Relaxed point defects in BaB5C2N2H3 (Cm)

Each is one defect in a periodic cell, named by the atoms that it adds and removes. Nearby atoms may have rearranged, and its site needn't be the most stable one. Unless it was free, the lattice is the bulk crystal's, which may come from another functional.

Be in place of one B atom (B29Ba6BeC12H18N12, charge +1), loosely relaxed in r2SCAN:
78
Lattice="-0.1998 -7.839 5.559 0.1998 -7.839 -5.559 9.0398 -5.226 -0.331" pbc="T T T"
C 4.642 -10.486 -5.524
B 4.781 -10.485 -3.855
H 5.399 -11.465 -3.405
H 5.371 -9.484 -3.411
H 6.904 -12.902 -3.302
H 3.677 -10.494 -3.292
H 7.649 -13.056 -3.166
H 0.973 -6.714 -3.107
Ba 7.812 -15.713 -3.016
Ba 3.319 -13.112 -2.874
Ba 7.828 -10.344 -2.874
Ba 3.338 -7.895 -2.803
C 8.936 -13.093 -0.45
B 8.148 -19.617 -0.414
B 5.965 -18.323 -0.267
N 6.709 -17.02 -0.284
N 6.694 -14.4 -0.301
B 8.181 -14.375 -0.342
B 5.962 -13.093 -0.269
N 6.699 -11.793 -0.273
B 8.186 -11.81 -0.301
N 6.706 -6.562 -0.294
B 8.198 -6.568 -0.296
B 5.932 -5.261 -0.278
C 8.956 -18.339 -0.195
B 8.181 -17.03 -0.214
B 1.442 -15.757 -0.201
C 4.416 -15.709 -0.192
B 5.938 -15.704 -0.235
C 8.958 -15.704 -0.165
N 2.181 -11.767 -0.153
C 4.427 -10.48 -0.154
B 5.943 -10.481 -0.178
N 6.707 -9.17 -0.227
B 8.193 -9.15 -0.174
B 5.974 -7.864 -0.231
C 8.95 -7.86 -0.183
C 4.419 -5.26 -0.208
B 3.668 -16.998 -0.115
N 2.155 -14.402 -0.08
B 3.673 -14.428 -0.109
B 1.438 -13.043 -0.073
B 3.671 -11.76 -0.136
B 1.45 -10.465 -0.11
C 8.96 -10.489 -0.07
N 2.18 -9.173 -0.144
B 3.67 -9.199 -0.113
B 1.418 -7.864 -0.081
N 2.178 -6.563 -0.084
B 3.664 -6.541 -0.121
N 2.179 -3.962 -0.063
B 3.665 -3.978 -0.115
N 2.184 -1.357 -0.118
C 4.431 -13.097 -0.002
C 4.441 -7.869 0.024
B 1.45 -5.262 -0.035
B 1.424 -2.657 0.022
Be 0.63 -14.48 1.074
B 4.502 -13.105 1.681
B 4.546 -7.88 1.699
B 0.048 -10.443 1.851
B 0.015 -5.288 1.94
H 7.972 -15.671 2.061
H 5.093 -14.097 2.133
H 5.097 -12.125 2.148
H 3.38 -13.109 2.201
H 7.935 -10.494 2.15
H 5.151 -8.864 2.155
H 3.432 -7.882 2.239
H 5.138 -6.893 2.164
H 0.643 -11.423 2.313
H 0.637 -9.443 2.275
H 0.595 -6.288 2.386
H 0.622 -4.312 2.411
Ba 7.53 -13.122 2.459
Ba 3.118 -10.493 2.729
C 8.753 -13.077 5.13
N 6.48 -11.785 5.186

Be in place of one B atom (B29Ba6BeC12H18N12, atomic moments summing to 0.6 μB), loosely relaxed in r2SCAN:
78
Lattice="-0.1998 -7.839 5.559 0.1998 -7.839 -5.559 9.0398 -5.226 -0.331" pbc="T T T"
C 4.61 -10.461 -5.54
B 4.713 -10.459 -3.857
Be 0.218 -7.793 -3.639
H 7.928 -13.021 -3.422
H 5.304 -11.45 -3.409
H 5.305 -9.472 -3.4
H 3.594 -10.457 -3.327
H 0.908 -8.94 -3.11
H 0.913 -6.652 -3.097
Ba 7.799 -15.56 -3.033
Ba 7.775 -10.502 -2.966
Ba 3.284 -13.065 -2.853
Ba 3.241 -7.835 -2.827
C 8.914 -18.3 -0.359
C 8.905 -7.848 -0.366
B 8.144 -6.56 -0.375
B 8.144 -19.601 -0.303
B 5.937 -18.303 -0.263
N 6.667 -16.993 -0.309
B 8.142 -17.011 -0.307
N 6.667 -14.376 -0.272
B 8.15 -14.357 -0.258
B 5.937 -13.071 -0.254
C 8.911 -13.074 -0.289
N 6.667 -11.766 -0.273
B 8.153 -11.79 -0.255
N 6.662 -9.151 -0.276
B 8.145 -9.134 -0.263
B 5.929 -7.846 -0.252
N 6.654 -6.544 -0.345
B 5.9 -5.237 -0.256
C 8.913 -5.235 -0.333
C 4.391 -15.691 -0.183
B 5.904 -15.683 -0.222
N 2.153 -14.386 -0.163
C 4.383 -10.456 -0.183
B 5.902 -10.461 -0.217
C 4.382 -5.233 -0.215
B 3.632 -16.972 -0.125
B 1.412 -15.691 -0.134
C 8.924 -15.689 -0.109
B 3.636 -14.407 -0.14
B 1.404 -13.082 -0.077
N 2.146 -11.767 -0.097
B 3.633 -11.747 -0.118
B 1.414 -10.459 -0.055
C 8.92 -10.458 -0.1
N 2.142 -9.156 -0.086
B 3.625 -9.172 -0.107
N 2.143 -6.535 -0.064
B 3.625 -6.516 -0.114
B 3.629 -3.951 -0.127
N 2.142 -3.929 -0.103
B 1.391 -2.62 -0.062
C 4.406 -13.074 0.004
B 1.386 -7.843 -0.009
B 1.41 -5.235 -0.049
C 4.402 -7.843 0.054
B 4.49 -13.067 1.685
B 4.51 -7.84 1.727
B -0.02 -10.466 1.903
B -0.019 -5.198 1.912
H 7.902 -15.688 2.101
H 5.082 -14.049 2.145
H 5.078 -12.074 2.142
H 7.905 -10.409 2.117
H 3.37 -13.062 2.208
H 5.108 -8.822 2.185
H 5.101 -6.847 2.177
H 3.391 -7.837 2.263
H 0.582 -4.207 2.35
H 0.573 -11.456 2.353
H 0.578 -9.48 2.356
H 0.576 -6.181 2.375
Ba 7.52 -13.053 2.48
Ba 3.071 -10.458 2.728
N 6.459 -11.766 5.243
N 1.95 -9.153 5.425

Be in place of one B atom (B29Ba6BeC12H18N12, charge -1), loosely relaxed in r2SCAN:
78
Lattice="-0.1998 -7.839 5.559 0.1998 -7.839 -5.559 9.0398 -5.226 -0.331" pbc="T T T"
C 9.091 -13.065 -5.691
C 4.61 -10.414 -5.492
B 9.164 -13.079 -4.02
B 4.691 -10.437 -3.831
H 8.043 -13.079 -3.487
H 5.304 -11.411 -3.366
H 5.268 -9.438 -3.356
H 3.573 -10.471 -3.297
H 0.71 -8.848 -3.234
H 0.719 -6.878 -3.208
Ba 7.744 -15.709 -3.021
Ba 7.773 -10.418 -3.026
Ba 3.174 -7.87 -2.918
Ba 3.335 -13.176 -2.746
C 4.427 -15.727 -0.705
B 5.897 -15.684 -0.406
C 8.912 -7.821 -0.366
N 6.674 -16.984 -0.311
B 8.15 -16.996 -0.262
B 3.657 -16.919 -0.26
N 6.669 -14.356 -0.33
B 8.153 -14.335 -0.309
C 8.918 -13.052 -0.339
B 8.173 -11.763 -0.301
N 6.692 -11.733 -0.329
C 4.396 -10.446 -0.267
B 5.914 -10.435 -0.273
N 6.675 -9.127 -0.321
B 8.164 -9.104 -0.305
B 5.936 -7.826 -0.313
N 6.655 -6.522 -0.304
B 8.136 -6.55 -0.299
N 6.655 -3.908 -0.251
B 8.137 -19.561 -0.247
B 5.937 -18.278 -0.231
C 8.891 -18.277 -0.232
C 8.929 -15.665 -0.159
Be 3.642 -14.407 -0.163
B 5.96 -13.033 -0.208
B 3.633 -9.166 -0.209
N 2.149 -9.144 -0.153
B 3.632 -6.491 -0.161
B 5.893 -5.212 -0.192
B 1.381 -15.65 -0.083
N 2.059 -14.363 -0.087
B 3.665 -11.736 -0.058
B 1.427 -10.456 -0.074
C 8.94 -10.432 -0.14
B 1.392 -7.83 -0.071
C 4.405 -7.832 -0.104
N 2.148 -6.515 -0.144
B 1.431 -5.202 -0.082
C 4.384 -5.205 -0.108
N 2.152 -3.898 -0.119
B 3.635 -3.912 -0.075
B 1.397 -2.58 -0.062
B 1.367 -13.069 0.031
N 2.16 -11.755 -0.043
C 4.486 -13.007 0.214
B 4.517 -7.865 1.572
B 4.511 -13.146 1.819
B -0.002 -10.424 1.853
B 0.016 -5.217 1.866
H 5.114 -8.86 2.003
H 5.117 -6.891 2.044
H 7.919 -15.641 2.059
H 7.938 -10.448 2.078
H 3.407 -7.871 2.108
H 5.105 -14.149 2.282
H 0.587 -11.406 2.321
H 0.596 -9.435 2.306
H 0.604 -6.212 2.312
H 0.612 -4.235 2.334
H 3.389 -13.133 2.362
H 5.104 -12.187 2.416
Ba 7.575 -13.055 2.557
Ba 3.126 -10.45 2.714
N 1.942 -9.114 5.42
